Relaxed crystal structures

CsH3P2O6 (P-1), relaxed in r2SCAN:
{"group": "P-1", "cell": {"a": 7.468, "b": 7.588, "c": 7.822, "alpha": 88.7, "beta": 64.76, "gamma": 61.63}, "sites": [["Cs", "2i", 0.0405, 0.3027, 0.2704], ["H", "2i", 0.0902, 0.7947, 0.2585], ["H", "2i", 0.3837, 0.2111, 0.8259], ["H", "2i", 0.4584, 0.7097, 0.6775], ["P", "2i", 0.3481, 0.0323, 0.6355], ["P", "2i", 0.4552, 0.5713, 0.1436], ["O", "2i", 0.1384, 0.2104, 0.638], ["O", "2i", 0.2399, 0.7946, 0.1978], ["O", "2i", 0.3444, 0.4101, 0.8761], ["O", "2i", 0.3354, 0.8344, 0.6457], ["O", "2i", 0.3828, 0.4504, 0.2873], ["O", "2i", 0.3997, 0.0675, 0.801]]}

CsH2PO4 (P21), relaxed in r2SCAN:
{"group": "P2_1", "cell": {"a": 7.99, "b": 6.311, "c": 4.917, "beta": 108.82}, "sites": [["Cs", "2a", 0.265, 0.26, 0.0236], ["P", "2a", 0.2378, 0.773, 0.5282], ["O", "2a", 0.392, 0.7648, 0.3922], ["O", "2a", 0.3241, 0.7657, 0.8485], ["O", "2a", 0.1325, 0.5611, 0.4132], ["O", "2a", 0.1209, 0.9636, 0.4137], ["H", "2a", 0.3542, 0.7671, 0.1771], ["H", "2a", 0.0285, 0.5261, 0.4855]]}

CsB3H8 (Fmm2), relaxed in r2SCAN:
{"group": "Fmm2", "cell": {"a": 7.383, "b": 9.122, "c": 8.525}, "sites": [["Cs", "4a", 0, 0, 0], ["B", "4a", 0, 0, 0.4151], ["B", "8c", 0, 0.0991, 0.594], ["H", "8c", 0, 0.1553, 0.4587], ["H", "8d", 0.1366, 0, 0.3383], ["H", "16e", 0.1382, 0.1447, 0.6515]]}

CsB3H8 (Cmc21), relaxed in r2SCAN:
{"group": "Cmc2_1", "cell": {"a": 7.233, "b": 9.297, "c": 8.394}, "sites": [["Cs", "4a", 0, 0.2168, 0], ["B", "4a", 0, 0.1629, 0.4528], ["B", "4a", 0, 0.3063, 0.5931], ["B", "4a", 0, 0.3482, 0.3876], ["H", "4a", 0, 0.1458, 0.6017], ["H", "4a", 0, 0.4382, 0.5004], ["H", "8b", 0.139, 0.3272, 0.6682], ["H", "8b", 0.1411, 0.1048, 0.4108], ["H", "8b", 0.1408, 0.3754, 0.3168]]}

CsBO(OH)2 (Cmm2), relaxed in r2SCAN:
{"group": "Cmm2", "cell": {"a": 6.55, "b": 6.912, "c": 4.434}, "sites": [["Cs", "2b", 0, 0.5, 0.4], ["B", "2a", 0, 0, 0.099], ["O", "2a", 0, 0, 0.3986], ["O", "4e", 0, 0.1716, 0.9305], ["H", "4e", 0, 0.1341, 0.715]]}

CsBO(OH)2 (P4bm), relaxed in r2SCAN:
{"group": "P4bm", "cell": {"a": 6.562, "c": 4.404}, "sites": [["Cs", "2a", 0, 0, 0], ["H", "4c", 0.1021, 0.6021, 0.3324], ["B", "2b", 0.5, 0, 0.7165], ["O", "2b", 0.5, 0, 0.018], ["O", "4c", 0.129, 0.629, 0.5501]]}

CsHf2O3(OH)3 (R3), relaxed in r2SCAN:
{"group": "R3", "cell": {"a": 7.887, "c": 19.195}, "sites": [["Cs", "3a", 0, 0, 0.4], ["Cs", "3a", 0, 0, 0.6261], ["Hf", "3a", 0, 0, -0.0237], ["Hf", "9b", 0.8343, 0.1855, 0.1244], ["O", "9b", 0.9031, 0.1532, 0.0278], ["O", "9b", 0.8691, 0.1157, 0.778], ["O", "9b", 0.1229, 0.87, 0.1578], ["O", "9b", 0.1313, 0.8719, 0.9054], ["H", "9b", 0.1007, 0.8447, 0.2069], ["H", "9b", 0.2493, 0.9169, 0.9322]]}

CsTaO(OH)4 (Imm2), relaxed in r2SCAN:
{"group": "Imm2", "cell": {"a": 7.125, "b": 8.81, "c": 3.997}, "sites": [["Cs", "2b", 0, 0.5, 0.17], ["Ta", "2a", 0, 0, 0.2103], ["O", "2a", 0, 0, 0.6709], ["O", "8e", 0.1997, 0.1587, 1.171], ["H", "8e", 0.2298, 0.2211, -0.0271]]}

CsZr(OH)5 (Cm), relaxed in r2SCAN:
{"group": "Im", "cell": {"a": 8.987, "b": 7.085, "c": 4.316, "beta": 89.65}, "sites": [["Cs", "2a", 0.5, 0, 0.17], ["Zr", "2a", -0.0021, 0, 0.1918], ["O", "2a", 0.0343, 0, 0.6805], ["H", "2a", 0.1423, 0, 0.6828], ["O", "4b", 0.1632, 0.2092, 0.1775], ["O", "4b", 0.839, 0.2066, 0.1602], ["H", "4b", 0.2255, 0.2451, 1.0008], ["H", "4b", 0.7715, 0.2343, 0.9856]]}

CsHf(OH)5 (Cm), relaxed in r2SCAN:
{"group": "Im", "cell": {"a": 8.982, "b": 7.086, "c": 4.269, "beta": 89.82}, "sites": [["Cs", "2a", 0.5, 0, 0.17], ["Hf", "2a", 0.9979, 0, 0.1868], ["O", "2a", 0.0327, 0, 0.6785], ["H", "2a", 0.1409, 0, 0.6788], ["O", "4b", 0.1621, 0.208, 0.1807], ["O", "4b", 0.84, 0.206, 0.1651], ["H", "4b", 0.2252, 0.2438, 0.0033], ["H", "4b", 0.7719, 0.2336, 0.9893]]}

CsHf(OH)5 (P-1), relaxed in r2SCAN:
{"group": "P-1", "cell": {"a": 8.819, "b": 6.312, "c": 6.324, "alpha": 81.08, "beta": 102.01, "gamma": 63.48}, "sites": [["Cs", "2i", 0.2891, 0.3858, 0.491], ["Hf", "2i", 0.1934, 0.0156, 0.0164], ["O", "2i", 0.9232, 0.2267, -0.0001], ["O", "2i", 0.2436, 0.3008, -0.0127], ["O", "2i", 0.4353, 0.7425, 0.0186], ["O", "2i", 0.2794, 0.9032, 0.3598], ["O", "2i", 0.8958, 0.9015, 0.3404], ["H", "2i", 0.8682, 0.3931, 0.0221], ["H", "2i", 0.3629, 0.2745, -0.0082], ["H", "2i", 0.4304, 0.6639, -0.0997], ["H", "2i", 0.2219, -0.0317, 0.47], ["H", "2i", 0.9937, 0.9339, 0.3771]]}

CsHf(OH)5 (P-1), relaxed in r2SCAN:
{"group": "P-1", "cell": {"a": 6.202, "b": 6.774, "c": 7.096, "alpha": 98.81, "beta": 77.38, "gamma": 89.84}, "sites": [["Cs", "2i", 0.7123, 0.1137, 0.6308], ["Hf", "2i", 0.0904, 0.2527, 0.0197], ["O", "2i", 0.1865, 0.942, -0.0387], ["O", "2i", 0.1747, 0.565, 0.0274], ["O", "2i", 0.4117, 0.2499, 0.093], ["O", "2i", -0.028, 0.332, 0.3241], ["O", "2i", 0.2117, 0.2403, 0.719], ["H", "2i", 0.3394, 0.8889, -0.0648], ["H", "2i", 0.3264, 0.6037, -0.0105], ["H", "2i", 0.4103, 0.3535, 0.2024], ["H", "2i", 0.0744, 0.3957, 0.396], ["H", "2i", 0.1839, 0.3715, 0.6888]]}
